Relaxed structures from a DFT study of a 5-layer stack of WSe2 in AbA BcB CbC BcB CaC stacking; sites lettered from the bottom, anions in capitals

They can include metastable forms, forms that only their symmetry keeps from distorting, and reference structures, such as a clean host or a free molecule. Many lattices were held, and may come from another functional.

A free-standing sheet (10 Se and 5 W atoms), relaxed in r2SCAN+rVV10:
15
Lattice="2.8606 -1.6516 0 2.8606 1.6516 0 0 0 44" pbc="T T F"
Se 0 0 7.122
W 1.907 0 8.788
Se 0 0 10.457
Se 1.907 0 13.736
W 3.814 0 15.403
Se 1.907 0 17.072
Se 3.814 0 20.331
W 1.907 0 21.999
Se 3.814 0 23.667
Se 1.907 0 26.928
W 3.814 0 28.596
Se 1.907 0 30.264
Se 3.814 0 33.545
W 0 0 35.213
Se 3.814 0 36.88

A free-standing sheet (10 Se and 5 W atoms), relaxed in rev-vdW-DF2:
15
Lattice="2.857 -1.6495 0 2.857 1.6495 0 0 0 44" pbc="T T F"
Se 0 0 7.196
W 1.905 0 8.882
Se 0 0 10.571
Se 1.905 0 13.756
W 3.809 0 15.443
Se 1.905 0 17.133
Se 3.809 0 20.311
W 1.905 0 21.999
Se 3.809 0 23.688
Se 1.905 0 26.867
W 3.809 0 28.555
Se 1.905 0 30.244
Se 3.809 0 33.431
W 0 0 35.118
Se 3.809 0 36.805

A free-standing sheet (10 Se and 5 W atoms), relaxed in optB86b-vdW:
15
Lattice="2.855 -1.6483 0 2.855 1.6483 0 0 0 44" pbc="T T F"
Se 0 0 7.171
W 1.903 0 8.858
Se 0 0 10.547
Se 1.903 0 13.744
W 3.807 0 15.432
Se 1.903 0 17.122
Se 3.807 0 20.31
W 1.903 0 21.999
Se 3.807 0 23.688
Se 1.903 0 26.878
W 3.807 0 28.567
Se 1.903 0 30.256
Se 3.807 0 33.455
W 0 0 35.143
Se 3.807 0 36.83

A free-standing sheet (10 Se and 5 W atoms), relaxed in LDA:
15
Lattice="2.8167 -1.6262 0 2.8167 1.6262 0 0 0 44" pbc="T T F"
Se 0 0 7.483
W 1.878 0 9.152
Se 0 0 10.826
Se 1.878 0 13.907
W 3.756 0 15.579
Se 1.878 0 17.253
Se 3.756 0 20.325
W 1.878 0 21.999
Se 3.756 0 23.672
Se 1.878 0 26.747
W 3.756 0 28.42
Se 1.878 0 30.093
Se 3.756 0 33.176
W 0 0 34.848
Se 3.756 0 36.519
